Relaxed structures: Pm-3m ScPd3(100) on I41/amd MoB(001)

5 cells of ScPd3(100) on 8 of MoB(001), with [02-1] along [1-10]; the film is strained by −0.6% and −0.6% in the plane and +0.9% along its normal. The learned potential PET-MAD placed the film on the substrate, for up to three pairs of terminations. DFT then relaxed up to 6 Å on each side of the interface, with the rest of the substrate held and the rest of the film rigid, and the same atoms of each slab alone.

The interface (48 B, 48 Mo, 45 Pd and 15 Sc atoms), relaxed in r2SCAN+rVV10:
156
Lattice="6.2301 6.2301 0 -6.2301 6.2301 0 0 0 38.4" pbc="T T F"
B -1.557 3.119 7.684
B 1.558 3.119 7.684
B -4.672 6.234 7.684
B -1.557 6.234 7.684
B 1.558 6.234 7.684
B 4.673 6.234 7.684
B -1.557 9.349 7.684
B 1.558 9.349 7.684
Mo 0 1.559 8.013
Mo -3.115 4.674 8.013
Mo 0 4.674 8.013
Mo 3.115 4.674 8.013
Mo -3.115 7.789 8.013
Mo 0 7.789 8.013
Mo 3.115 7.789 8.013
Mo 0 10.904 8.013
Mo -1.558 3.115 9.914
Mo 1.557 3.115 9.914
Mo -4.673 6.23 9.914
Mo -1.558 6.23 9.914
Mo 1.557 6.23 9.914
Mo 4.672 6.23 9.914
Mo -1.558 9.345 9.914
Mo 1.557 9.345 9.914
B -0.002 1.557 10.545
B -3.117 4.672 10.545
B -0.002 4.672 10.545
B 3.113 4.672 10.545
B -3.117 7.787 10.545
B -0.002 7.787 10.545
B 3.113 7.787 10.545
B -0.002 10.902 10.545
B 1.556 1.558 11.617
B -1.559 4.673 11.617
B 1.556 4.673 11.617
B 4.671 4.673 11.617
B -1.559 7.788 11.617
B 1.556 7.788 11.617
B 4.671 7.788 11.617
B 1.556 10.903 11.617
Mo -0.001 0.002 12.317
Mo -3.116 3.117 12.317
Mo -0.001 3.117 12.317
Mo 3.114 3.117 12.317
Mo -3.116 6.232 12.317
Mo -0.001 6.232 12.317
Mo 3.114 6.232 12.317
Mo -0.001 9.347 12.317
Mo -4.67 4.678 14.098
Mo -1.561 4.684 14.105
Mo 1.556 4.689 14.085
Mo 4.676 4.686 14.109
Mo -4.672 7.774 14.084
Mo -1.555 7.779 14.105
Mo 1.554 7.785 14.098
Mo 4.668 7.777 14.108
B -3.114 3.114 14.809
B -0.011 3.114 14.777
B -3.107 6.231 14.834
B -0.009 6.232 14.834
B 3.12 6.234 14.83
B 6.224 6.229 14.83
B -3.106 9.349 14.777
B -0.003 9.348 14.81
B 0.005 1.555 15.83
B -3.113 4.672 15.847
B -0.006 4.672 15.827
B 3.108 4.678 15.829
B -3.111 7.791 15.826
B -0.004 7.79 15.847
B 3.112 7.786 15.848
B 0.002 10.907 15.848
Mo 1.557 3.116 16.448
Mo -1.56 3.116 16.532
Mo -4.673 6.23 16.54
Mo 1.556 6.233 16.54
Mo -1.557 9.346 16.532
Mo 1.557 9.346 16.505
Mo -1.558 6.231 16.6
Mo 4.672 6.231 16.603
Mo 0.045 1.533 18.333
Mo -0.02 4.63 18.334
Mo 3.069 4.698 18.333
Mo -3.096 7.831 18.334
Mo -3.145 4.702 18.388
Mo 0.029 7.76 18.387
Mo 3.142 7.821 18.383
Mo -0.028 10.871 18.382
B 1.557 3.116 18.587
B 1.557 9.346 18.75
B -1.533 3.094 18.861
B 1.533 6.207 18.874
B -4.649 6.254 18.874
B -1.583 9.367 18.862
B -1.558 6.231 19.1
B 4.672 6.231 19.102
Pd -1.141 1.8 20.733
Pd 4.258 4.427 20.732
Pd 0.251 5.812 20.741
Pd -3.363 6.646 20.741
Pd 1.56 9.342 20.772
Sc 1.559 3.113 20.917
Sc -2.07 4.303 21.006
Sc 2.75 6.744 21.012
Sc -1.042 8.155 21.006
Sc 0.369 11.943 21.012
Pd 0.944 1.266 22.801
Pd -0.292 3.728 22.803
Pd 2.175 4.96 22.801
Pd -2.82 8.728 22.803
Pd -4.034 4.965 22.858
Pd -1.556 6.228 22.862
Pd 4.674 6.228 22.864
Pd 0.922 7.492 22.858
Pd 3.411 8.706 22.857
Pd -0.292 9.98 22.856
Pd -0.919 1.877 24.817
Pd 4.038 4.348 24.817
Pd 0.323 5.591 24.816
Pd -3.434 6.865 24.816
Pd 1.559 9.343 24.849
Sc 1.56 3.113 24.896
Sc -2.178 4.359 24.889
Sc 2.806 6.849 24.889
Sc -0.934 8.097 24.889
Sc 0.313 11.836 24.889
Pd 0.937 1.244 26.811
Pd -0.31 3.736 26.812
Pd -4.048 4.982 26.812
Pd 2.183 4.981 26.811
Pd -1.555 6.228 26.811
Pd 4.674 6.228 26.812
Pd 0.936 7.474 26.812
Pd -2.802 8.72 26.812
Pd 3.429 8.72 26.811
Pd -0.309 9.966 26.811
Pd -0.933 1.868 28.786
Pd 4.052 4.361 28.786
Pd 0.314 5.606 28.786
Pd -3.424 6.853 28.786
Pd 1.56 9.345 28.786
Sc 1.56 3.113 28.857
Sc -2.178 4.359 28.857
Sc 2.807 6.851 28.857
Sc -0.932 8.097 28.857
Sc 0.314 11.835 28.857
Pd 0.936 1.245 30.733
Pd -0.31 3.737 30.733
Pd -4.048 4.983 30.733
Pd 2.182 4.983 30.733
Pd -1.556 6.229 30.733
Pd 4.674 6.229 30.733
Pd 0.936 7.475 30.733
Pd -2.802 8.721 30.733
Pd 3.428 8.721 30.733
Pd -0.31 9.967 30.733

The strained slab of Pm-3m ScPd3(100) alone (45 Pd and 15 Sc atoms), relaxed in r2SCAN+rVV10:
60
Lattice="6.2301 6.2301 0 -6.2301 6.2301 0 0 0 23.04" pbc="T T F"
Pd -0.929 1.861 6.583
Pd 4.055 4.353 6.583
Pd 0.317 5.599 6.583
Pd -3.421 6.845 6.583
Pd 1.563 9.337 6.583
Sc 1.563 3.107 6.679
Sc -2.175 4.353 6.679
Sc 2.809 6.845 6.679
Sc -0.929 8.091 6.679
Sc 0.317 11.829 6.679
Pd 0.94 1.238 8.528
Pd -0.306 3.73 8.528
Pd -4.044 4.976 8.528
Pd 2.186 4.976 8.528
Pd -1.552 6.222 8.528
Pd 4.678 6.222 8.528
Pd 0.94 7.468 8.528
Pd -2.798 8.714 8.528
Pd 3.432 8.714 8.528
Pd -0.306 9.96 8.528
Pd -0.929 1.861 10.535
Pd 4.055 4.353 10.535
Pd 0.317 5.599 10.535
Pd -3.421 6.845 10.535
Pd 1.563 9.337 10.535
Sc 1.563 3.107 10.584
Sc -2.175 4.353 10.584
Sc 2.809 6.845 10.584
Sc -0.929 8.091 10.584
Sc 0.317 11.829 10.584
Pd 0.94 1.238 12.516
Pd -0.307 3.73 12.516
Pd -4.045 4.976 12.516
Pd 2.186 4.976 12.516
Pd -1.552 6.221 12.516
Pd 4.678 6.222 12.516
Pd 0.939 7.468 12.516
Pd -2.799 8.714 12.516
Pd 3.432 8.714 12.516
Pd -0.306 9.96 12.516
Pd -0.929 1.862 14.491
Pd 4.055 4.354 14.491
Pd 0.317 5.601 14.491
Pd -3.421 6.846 14.491
Pd 1.563 9.338 14.491
Sc 1.564 3.107 14.562
Sc -2.174 4.353 14.562
Sc 2.81 6.845 14.562
Sc -0.928 8.091 14.562
Sc 0.318 11.829 14.562
Pd 0.939 1.239 16.437
Pd -0.307 3.731 16.438
Pd -4.045 4.977 16.438
Pd 2.185 4.977 16.437
Pd -1.553 6.223 16.437
Pd 4.677 6.223 16.438
Pd 0.939 7.469 16.438
Pd -2.799 8.715 16.438
Pd 3.431 8.715 16.437
Pd -0.307 9.961 16.437

The interface (48 B, 48 Mo, 45 Pd and 15 Sc atoms), relaxed in r2SCAN+rVV10:
156
Lattice="6.2301 6.2301 0 -6.2301 6.2301 0 0 0 36" pbc="T T F"
B -1.557 3.119 6.526
B 1.558 3.119 6.526
B -4.672 6.234 6.526
B -1.557 6.234 6.526
B 1.558 6.234 6.526
B 4.673 6.234 6.526
B -1.557 9.349 6.526
B 1.558 9.349 6.526
Mo 0 1.559 6.855
Mo -3.115 4.674 6.855
Mo 0 4.674 6.855
Mo 3.115 4.674 6.855
Mo -3.115 7.789 6.855
Mo 0 7.789 6.855
Mo 3.115 7.789 6.855
Mo 0 10.904 6.855
Mo -1.558 3.115 8.755
Mo 1.557 3.115 8.755
Mo -4.673 6.23 8.755
Mo -1.558 6.23 8.755
Mo 1.557 6.23 8.755
Mo 4.672 6.23 8.755
Mo -1.558 9.345 8.755
Mo 1.557 9.345 8.755
B -0.002 1.557 9.387
B -3.117 4.672 9.387
B -0.002 4.672 9.387
B 3.113 4.672 9.387
B -3.117 7.787 9.387
B -0.002 7.787 9.387
B 3.113 7.787 9.387
B -0.002 10.902 9.387
B 1.556 1.558 10.459
B -1.559 4.673 10.459
B 1.556 4.673 10.459
B 4.671 4.673 10.459
B -1.559 7.788 10.459
B 1.556 7.788 10.459
B 4.671 7.788 10.459
B 1.556 10.903 10.459
Mo -0.001 0.002 11.158
Mo -3.116 3.117 11.158
Mo -0.001 3.117 11.158
Mo 3.114 3.117 11.158
Mo -3.116 6.232 11.158
Mo -0.001 6.232 11.158
Mo 3.114 6.232 11.158
Mo -0.001 9.347 11.158
Mo -1.557 4.681 12.945
Mo 4.673 4.682 12.941
Mo -1.559 7.781 12.941
Mo 4.67 7.782 12.945
Mo -4.673 4.684 12.956
Mo 1.556 4.685 12.957
Mo -4.675 7.779 12.956
Mo 1.556 7.777 12.957
B 0.01 3.116 13.638
B 3.107 3.114 13.637
B 0.005 9.349 13.637
B 3.103 9.346 13.638
B -6.223 6.233 13.677
B -3.125 6.229 13.676
B 0.005 6.232 13.674
B 3.108 6.23 13.674
B 0.003 1.558 14.683
B -3.12 4.674 14.683
B 0.002 4.675 14.681
B 3.112 4.676 14.68
B -3.118 7.784 14.684
B 0 7.786 14.68
B 3.11 7.788 14.681
B 0 10.909 14.684
Mo -1.559 3.116 15.325
Mo -1.559 9.346 15.325
Mo 1.561 3.118 15.391
Mo -1.558 6.228 15.397
Mo 4.671 6.234 15.397
Mo 1.551 9.344 15.391
Mo -4.674 6.231 15.464
Mo 1.556 6.231 15.472
Mo 3.095 4.636 17.146
Mo -0.044 4.686 17.148
Mo 0.017 7.825 17.147
Mo 3.158 7.775 17.148
Mo 0.013 1.599 17.173
Mo -3.132 4.633 17.171
Mo -3.07 7.77 17.175
Mo -0.047 10.921 17.176
B -1.559 3.116 17.529
B -1.559 9.346 17.529
B 1.561 3.114 17.744
B -1.561 6.224 17.749
B 4.67 6.235 17.75
B 1.552 9.345 17.744
B -4.676 6.23 18.008
B 1.554 6.228 18.061
Pd -0.307 0.506 19.547
Pd 1.101 4.354 19.528
Pd 3.436 5.757 19.538
Pd -0.335 6.68 19.533
Pd -4.17 8.085 19.543
Pd 2.001 8.083 19.522
Pd 1.04 10.581 19.549
Pd -1.562 3.103 19.556
Pd -2.821 5.701 19.553
Pd -1.564 9.334 19.555
Pd 0.284 2.495 21.552
Pd -3.41 3.711 21.553
Sc 2.813 3.712 21.603
Sc -0.957 4.957 21.599
Sc -4.678 6.219 21.605
Pd 1.551 6.22 21.569
Pd -2.178 7.491 21.552
Sc 4.06 7.481 21.599
Sc 0.29 8.726 21.601
Pd -0.949 11.178 21.552
Pd -0.316 0.608 23.544
Pd 0.929 4.348 23.542
Pd -2.811 5.599 23.544
Pd 3.422 5.596 23.542
Pd -0.32 6.842 23.542
Pd -4.059 8.086 23.544
Pd 2.174 8.089 23.542
Pd 0.932 10.581 23.544
Pd -1.563 3.103 23.561
Pd -1.563 9.334 23.561
Pd 0.306 2.482 25.537
Pd -3.433 3.728 25.537
Sc 2.798 3.726 25.515
Sc -0.94 4.972 25.515
Sc -4.678 6.218 25.515
Pd 1.551 6.22 25.537
Pd -2.187 7.466 25.537
Sc 4.044 7.464 25.515
Sc 0.306 8.71 25.515
Pd -0.94 11.204 25.537
Pd -0.319 0.612 27.54
Pd -1.564 3.102 27.541
Pd 0.927 4.349 27.54
Pd -2.811 5.596 27.54
Pd 3.42 5.594 27.541
Pd -0.318 6.84 27.541
Pd -4.056 8.086 27.541
Pd 2.173 8.088 27.54
Pd -1.565 9.334 27.54
Pd 0.928 10.579 27.541
Pd 0.304 2.479 29.473
Pd -3.434 3.725 29.473
Sc 2.797 3.727 29.483
Sc -0.941 4.973 29.483
Sc -4.679 6.219 29.483
Pd 1.55 6.218 29.473
Pd -2.188 7.464 29.473
Sc 4.043 7.465 29.483
Sc 0.305 8.711 29.483
Pd -0.942 11.202 29.473

The strained slab of Pm-3m ScPd3(100) alone (45 Pd and 15 Sc atoms), relaxed in r2SCAN+rVV10:
60
Lattice="6.2301 6.2301 0 -6.2301 6.2301 0 0 0 23.04" pbc="T T F"
Pd -0.318 0.608 6.594
Pd -1.564 3.1 6.594
Pd 0.928 4.346 6.594
Pd -2.81 5.592 6.594
Pd 3.42 5.592 6.594
Pd -0.318 6.838 6.594
Pd -4.056 8.084 6.594
Pd 2.174 8.084 6.594
Pd -1.564 9.33 6.594
Pd 0.928 10.576 6.594
Pd 0.305 2.477 8.536
Pd -3.433 3.723 8.536
Sc 2.797 3.722 8.494
Sc -0.941 4.968 8.494
Sc -4.679 6.214 8.494
Pd 1.551 6.215 8.536
Pd -2.187 7.461 8.536
Sc 4.043 7.46 8.494
Sc 0.305 8.706 8.494
Pd -0.941 11.199 8.536
Pd -0.318 0.608 10.518
Pd -1.564 3.1 10.518
Pd 0.928 4.346 10.518
Pd -2.81 5.592 10.518
Pd 3.42 5.592 10.518
Pd -0.318 6.838 10.518
Pd -4.056 8.084 10.518
Pd 2.174 8.084 10.518
Pd -1.564 9.33 10.518
Pd 0.928 10.576 10.518
Pd 0.305 2.477 12.493
Pd -3.433 3.723 12.493
Sc 2.797 3.721 12.471
Sc -0.941 4.967 12.471
Sc -4.678 6.213 12.471
Pd 1.551 6.215 12.493
Pd -2.187 7.462 12.493
Sc 4.044 7.459 12.471
Sc 0.305 8.705 12.471
Pd -0.941 11.2 12.493
Pd -0.319 0.607 14.496
Pd -1.564 3.098 14.497
Pd 0.927 4.345 14.496
Pd -2.811 5.591 14.496
Pd 3.42 5.59 14.497
Pd -0.318 6.836 14.497
Pd -4.056 8.082 14.497
Pd 2.173 8.083 14.496
Pd -1.565 9.329 14.496
Pd 0.928 10.574 14.497
Pd 0.304 2.475 16.429
Pd -3.434 3.721 16.429
Sc 2.796 3.723 16.439
Sc -0.942 4.969 16.439
Sc -4.68 6.215 16.439
Pd 1.55 6.213 16.429
Pd -2.188 7.459 16.429
Sc 4.042 7.461 16.439
Sc 0.304 8.707 16.439
Pd -0.942 11.197 16.429
